Relaxed structures from a DFT study of N on C's site next to interstitial O in SiC (P63mc); 4H polytype

They can include metastable forms, forms that only their symmetry keeps from distorting, and reference structures, such as a clean host or a free molecule. Many lattices were held, and may come from another functional. Learned potentials proposed many of the starting structures, and made any amorphous part.

A supercell with the defect (47 C, 1 N, 1 O and 48 Si atoms, charge +1), relaxed in r2SCAN:
97
Lattice="9.2337 5.3311 0 -9.2337 5.3311 0 0 5.3311 10.0772" pbc="T T T"
Si 1.569 2.682 0.01
Si -6.129 5.329 0.008
Si -3.062 5.327 0.009
Si 0.013 5.357 0.011
Si -4.609 7.995 0.001
Si 1.545 8.012 0.001
Si -1.483 2.741 0.069
Si -9.142 5.344 0.066
C 6.188 5.347 1.812
C -1.522 2.681 1.919
C 1.549 2.671 1.895
C -6.15 5.332 1.893
C -3.073 5.328 1.901
C 0.007 5.339 1.898
C 3.083 5.331 1.882
C -4.609 7.995 1.887
C -1.536 8 1.885
C 1.542 8.002 1.887
C 4.621 7.989 1.88
C 0.018 10.671 1.914
Si 0.019 1.788 2.542
Si -4.62 4.432 2.515
Si 1.547 4.447 2.525
Si -1.528 4.46 2.543
Si 4.637 4.45 2.487
Si -6.147 7.11 2.526
Si -3.071 7.11 2.523
Si 0.005 7.115 2.52
Si 3.078 7.104 2.511
Si 6.162 7.106 2.507
Si -1.536 9.776 2.507
Si 1.553 9.769 2.532
C -1.537 4.449 4.439
C 1.534 4.44 4.419
C -6.159 7.106 4.419
C -3.071 7.102 4.427
C 0.002 7.11 4.414
C 3.064 7.093 4.4
C 6.155 7.099 4.406
C -4.608 9.771 4.391
C -1.544 9.77 4.407
C 1.524 9.767 4.413
C 4.587 9.751 4.404
C -0.001 12.442 4.422
Si -3.112 5.312 5
Si 0.005 5.347 5.042
Si 3.082 5.32 5.023
Si -7.699 7.999 5.045
Si -4.616 7.996 5.03
Si -1.527 7.994 5.036
Si 1.539 7.994 5.036
Si 4.597 7.967 5.022
Si 7.689 7.996 5.039
Si -3.08 10.655 5.035
Si -0.01 10.666 5.032
Si 3.049 10.656 5.03
C 5.805 10.461 6.837
C 0.074 5.356 6.947
C 4.542 7.895 6.905
C -4.616 7.975 6.922
C 1.536 7.993 6.929
C -1.483 8.051 6.944
C -6.141 10.622 6.914
C -3.081 10.637 6.929
C 2.955 10.646 6.911
C -0.029 10.693 6.92
C -1.562 13.338 6.926
C 1.516 13.338 6.934
Si 6.047 8.746 7.521
Si 4.442 11.531 7.519
Si 1.617 6.22 7.556
Si -6.164 8.87 7.556
Si -3.072 8.863 7.57
Si 3.059 8.874 7.551
Si 0.038 8.952 7.558
Si -4.628 11.492 7.554
Si -1.559 11.553 7.559
Si 1.483 11.569 7.555
Si -0.019 14.237 7.571
Si -1.17 6.434 7.715
O -2.541 5.641 7.822
C 3.092 8.892 9.447
C 6.156 8.879 9.417
C 4.61 11.557 9.415
C 1.576 6.235 9.457
C -6.147 8.891 9.451
C -3.046 8.856 9.466
C 0.03 8.911 9.46
C -4.599 11.54 9.452
C -1.533 11.557 9.455
C 1.539 11.571 9.451
C -0.012 14.261 9.465
N -1.33 6.343 9.586
Si 6.184 10.68 9.955
Si 3.082 10.667 10.074
Si -1.542 13.335 10.073
Si 4.621 13.32 10.071

A supercell with the defect (47 C, 1 N, 1 O and 48 Si atoms, charge +1), relaxed in HSE06:
97
Lattice="9.2337 5.3311 0 -9.2337 5.3311 0 0 5.3311 10.0772" pbc="T T T"
Si 1.569 2.682 0.009
Si -6.13 5.33 0.008
Si -3.063 5.327 0.009
Si 0.013 5.356 0.011
Si -4.608 7.996 0.001
Si 1.544 8.012 0.001
Si -1.484 2.74 0.068
Si -9.144 5.344 0.065
C 6.188 5.348 1.811
C -1.522 2.68 1.92
C 1.549 2.671 1.895
C -6.15 5.332 1.893
C -3.073 5.328 1.902
C 0.007 5.339 1.899
C 3.084 5.331 1.881
C -4.608 7.996 1.887
C -1.536 8 1.885
C 1.542 8.002 1.887
C 4.62 7.989 1.88
C 0.018 10.671 1.914
Si 0.019 1.788 2.542
Si -4.62 4.432 2.515
Si 1.547 4.447 2.525
Si -1.528 4.46 2.544
Si 4.638 4.451 2.486
Si -6.147 7.111 2.525
Si -3.071 7.11 2.524
Si 0.005 7.115 2.52
Si 3.078 7.104 2.511
Si 6.161 7.105 2.508
Si -1.537 9.776 2.507
Si 1.552 9.769 2.531
C -1.537 4.449 4.439
C 1.534 4.44 4.419
C -6.158 7.106 4.419
C -3.071 7.102 4.428
C 0.002 7.11 4.415
C 3.064 7.093 4.4
C 6.155 7.099 4.406
C -4.608 9.771 4.39
C -1.544 9.769 4.408
C 1.524 9.766 4.413
C 4.587 9.75 4.405
C -0.001 12.442 4.423
Si -3.113 5.311 5.001
Si 0.006 5.346 5.043
Si 3.083 5.32 5.022
Si -7.699 7.999 5.045
Si -4.616 7.996 5.03
Si -1.527 7.994 5.036
Si 1.539 7.994 5.035
Si 4.597 7.967 5.022
Si 7.689 7.995 5.039
Si -3.08 10.655 5.035
Si -0.01 10.666 5.032
Si 3.049 10.656 5.029
C 5.81 10.464 6.841
C 0.075 5.356 6.949
C 4.541 7.894 6.905
C -4.616 7.976 6.922
C 1.536 7.993 6.929
C -1.482 8.051 6.946
C -6.14 10.622 6.914
C -3.081 10.637 6.929
C 2.954 10.646 6.91
C -0.029 10.693 6.92
C -1.562 13.338 6.927
C 1.517 13.338 6.934
Si 6.046 8.745 7.521
Si 4.442 11.53 7.519
Si 1.618 6.22 7.556
Si -6.164 8.87 7.556
Si -3.072 8.863 7.57
Si 3.059 8.874 7.551
Si 0.038 8.953 7.558
Si -4.628 11.492 7.554
Si -1.559 11.553 7.559
Si 1.482 11.569 7.555
Si -0.019 14.236 7.571
Si -1.172 6.433 7.72
O -2.542 5.64 7.815
C 3.092 8.892 9.447
C 6.157 8.881 9.417
C 4.612 11.557 9.415
C 1.574 6.235 9.457
C -6.147 8.891 9.451
C -3.047 8.857 9.466
C 0.03 8.91 9.46
C -4.599 11.541 9.452
C -1.533 11.556 9.455
C 1.539 11.57 9.451
C -0.012 14.261 9.465
N -1.335 6.341 9.585
Si 6.187 10.682 9.954
Si 3.083 10.667 10.074
Si -1.542 13.334 10.073
Si 4.62 13.321 10.071

A supercell with the defect (47 C, 1 N, 1 O and 48 Si atoms, charge +1), relaxed in PBEsol:
97
Lattice="9.2337 5.3311 0 -9.2337 5.3311 0 0 5.3311 10.0772" pbc="T T T"
Si 1.569 2.681 0.009
Si -6.129 5.329 0.008
Si -3.063 5.326 0.009
Si 0.012 5.356 0.011
Si -4.608 7.995 0.001
Si 1.544 8.012 0
Si -1.484 2.744 0.071
Si -9.139 5.341 0.068
C 6.189 5.348 1.804
C -1.523 2.681 1.923
C 1.549 2.671 1.895
C -6.15 5.332 1.895
C -3.073 5.328 1.902
C 0.007 5.339 1.898
C 3.084 5.33 1.881
C -4.609 7.995 1.887
C -1.537 8 1.885
C 1.542 8.001 1.886
C 4.62 7.99 1.881
C 0.019 10.671 1.918
Si 0.02 1.788 2.542
Si -4.619 4.432 2.517
Si 1.547 4.447 2.525
Si -1.528 4.461 2.546
Si 4.64 4.452 2.483
Si -6.146 7.111 2.526
Si -3.071 7.11 2.524
Si 0.005 7.116 2.519
Si 3.078 7.103 2.51
Si 6.161 7.104 2.507
Si -1.538 9.777 2.506
Si 1.554 9.768 2.532
C -1.536 4.449 4.44
C 1.535 4.44 4.418
C -6.158 7.106 4.419
C -3.071 7.103 4.427
C 0.002 7.11 4.414
C 3.064 7.093 4.399
C 6.155 7.099 4.405
C -4.607 9.772 4.387
C -1.545 9.77 4.406
C 1.524 9.766 4.414
C 4.589 9.752 4.408
C -0.001 12.442 4.423
Si -3.108 5.314 5.006
Si 0.006 5.346 5.041
Si 3.083 5.32 5.02
Si -7.699 7.999 5.045
Si -4.616 7.998 5.029
Si -1.527 7.995 5.034
Si 1.539 7.994 5.036
Si 4.597 7.968 5.021
Si 7.689 7.995 5.038
Si -3.08 10.655 5.035
Si -0.011 10.666 5.031
Si 3.05 10.657 5.03
C 5.811 10.466 6.847
C 0.076 5.352 6.944
C 4.537 7.892 6.903
C -4.617 7.977 6.921
C 1.534 7.992 6.929
C -1.486 8.054 6.941
C -6.141 10.619 6.911
C -3.082 10.636 6.928
C 2.95 10.643 6.909
C -0.032 10.694 6.918
C -1.561 13.337 6.926
C 1.515 13.337 6.934
Si 6.045 8.739 7.522
Si 4.436 11.535 7.52
Si 1.619 6.22 7.555
Si -6.165 8.869 7.556
Si -3.074 8.863 7.57
Si 3.059 8.874 7.551
Si 0.038 8.954 7.558
Si -4.63 11.489 7.555
Si -1.561 11.553 7.559
Si 1.479 11.569 7.555
Si -0.021 14.235 7.57
Si -1.159 6.44 7.721
O -2.545 5.638 7.837
C 3.093 8.892 9.447
C 6.156 8.878 9.417
C 4.609 11.559 9.414
C 1.576 6.235 9.455
C -6.148 8.891 9.451
C -3.048 8.856 9.466
C 0.03 8.91 9.458
C -4.599 11.54 9.452
C -1.533 11.556 9.455
C 1.539 11.57 9.451
C -0.013 14.26 9.464
N -1.331 6.343 9.592
Si 6.193 10.685 9.942
Si 3.083 10.667 10.073
Si -1.543 13.334 10.073
Si 4.619 13.321 10.072

A supercell with the defect (47 C, 1 N, 1 O and 48 Si atoms, charge +1), relaxed in RPBE:
97
Lattice="9.2337 5.3311 0 -9.2337 5.3311 0 0 5.3311 10.0772" pbc="T T T"
Si 1.569 2.682 0.009
Si -6.129 5.329 0.008
Si -3.062 5.326 0.009
Si 0.012 5.357 0.011
Si -4.608 7.995 0.001
Si 1.544 8.012 0
Si -1.484 2.746 0.071
Si -9.138 5.34 0.068
C 6.188 5.348 1.808
C -1.523 2.682 1.924
C 1.549 2.67 1.895
C -6.15 5.332 1.894
C -3.073 5.328 1.902
C 0.007 5.339 1.899
C 3.084 5.33 1.882
C -4.609 7.995 1.888
C -1.536 8 1.885
C 1.542 8.001 1.886
C 4.62 7.989 1.881
C 0.019 10.67 1.918
Si 0.019 1.788 2.542
Si -4.62 4.432 2.515
Si 1.547 4.447 2.525
Si -1.528 4.461 2.546
Si 4.639 4.451 2.485
Si -6.146 7.111 2.526
Si -3.071 7.11 2.524
Si 0.005 7.116 2.52
Si 3.078 7.103 2.511
Si 6.161 7.105 2.508
Si -1.538 9.776 2.507
Si 1.554 9.768 2.533
C -1.536 4.45 4.44
C 1.535 4.439 4.418
C -6.158 7.106 4.419
C -3.071 7.103 4.427
C 0.002 7.11 4.413
C 3.063 7.093 4.399
C 6.155 7.099 4.406
C -4.607 9.771 4.388
C -1.545 9.77 4.406
C 1.524 9.766 4.414
C 4.587 9.75 4.404
C -0.001 12.442 4.423
Si -3.111 5.313 4.998
Si 0.006 5.346 5.041
Si 3.083 5.319 5.021
Si -7.699 7.998 5.045
Si -4.616 7.997 5.029
Si -1.527 7.995 5.034
Si 1.539 7.994 5.036
Si 4.597 7.968 5.021
Si 7.689 7.996 5.039
Si -3.08 10.655 5.036
Si -0.011 10.666 5.031
Si 3.05 10.656 5.029
C 5.804 10.461 6.835
C 0.078 5.351 6.943
C 4.537 7.892 6.904
C -4.616 7.976 6.921
C 1.534 7.992 6.929
C -1.485 8.056 6.941
C -6.14 10.619 6.911
C -3.081 10.637 6.929
C 2.95 10.643 6.91
C -0.031 10.695 6.918
C -1.561 13.338 6.927
C 1.516 13.337 6.934
Si 6.045 8.741 7.522
Si 4.438 11.533 7.52
Si 1.62 6.219 7.556
Si -6.164 8.868 7.556
Si -3.073 8.864 7.571
Si 3.059 8.874 7.552
Si 0.038 8.954 7.558
Si -4.629 11.49 7.555
Si -1.561 11.554 7.559
Si 1.48 11.569 7.556
Si -0.02 14.235 7.57
Si -1.157 6.442 7.719
O -2.542 5.64 7.829
C 3.093 8.892 9.447
C 6.156 8.878 9.418
C 4.608 11.558 9.416
C 1.576 6.235 9.455
C -6.148 8.891 9.451
C -3.048 8.857 9.466
C 0.031 8.911 9.458
C -4.599 11.54 9.452
C -1.533 11.556 9.455
C 1.54 11.571 9.451
C -0.012 14.26 9.464
N -1.332 6.342 9.594
Si 6.188 10.683 9.951
Si 3.082 10.667 10.074
Si -1.543 13.334 10.073
Si 4.62 13.321 10.071
